KRbAlBO4 (F-43m)

KRbAlBO4 was modelled from Rb2AlBO4 (F-43m; itself a randomly generated crystal) by replacing 50% of the Rb by K in an ordered pattern.

r2SCAN: meta-GGA DFT (our DFT code), gave the structure
G0W0@PBE: many-body GW (VASP), at the r2SCAN geometry
PBEsol: plane-wave DFT (our DFT code), relaxed for itself
MACE-MPA-0: machine-learned potential, relaxed for itself

Computing times, on virtual CPUs of a shared Intel Xeon (Granite Rapids) server
Method | k-points | One run
r2SCAN (our DFT code) | 6×6×6 | 20 s on 1 CPU
PBEsol (our DFT code) | 6×6×6 | 15 s on 1 CPU
r2SCAN+D3(BJ) (our DFT code) | 6×6×6 | 16 s on 1 CPU
HSE06@PBE (GPAW) | 3×3×3 | not given
G0W0@PBE (VASP) | 3×3×3 | not given
MACE-MPA-0 | n/a | under 1 s on 1 CPU
One run is the wall time to compute the 8-atom cell from scratch, at fixed geometry with those k-points, plus any analysis of its bands, orbitals and charges, which differs between methods.

The G0W0@PBE gap is rough, as its k-mesh is coarse.

The crystal is cubic, F-43m (No. 216), with a = 7.425 Å. Its sites are B 4a (0, 0, 0); O 16e (0.115, 0.115, 0.885); Al 4d (1/4, 1/4, 3/4); K 4b (0, 0, 1/2); Rb 4c (1/4, 1/4, 1/4).

Property | Method and value
Band gap (eV) | r2SCAN gives 5.18, G0W0@PBE gives 6.69, PBEsol gives 4.23
Formation energy (eV/atom) | r2SCAN gives −2.531, PBEsol gives −2.369, MACE-MPA-0 gives −2.435
Volume per atom (Å³) | r2SCAN gives 12.79, PBEsol gives 12.81, MACE-MPA-0 gives 13.21
Mean static permittivity | r2SCAN gives 9.8, PBEsol gives 11.9
Bulk modulus (GPa) | PBEsol gives 124, MACE-MPA-0 gives 116
Harmonic-mean electron mass (m_e) | r2SCAN gives 0.425, PBEsol gives 0.415
Mean electronic permittivity | r2SCAN gives 2.79, PBEsol gives 2.99
Shear modulus (GPa) | PBEsol gives 62, MACE-MPA-0 gives 56

In r2SCAN the gap is nearly direct; the valence edge is mainly O p; the conduction edge is mainly Rb s, K s and O s.

At 0 K, r2SCAN finds it unstable, with imaginary vibration at the zone centre (down to 86i cm⁻¹).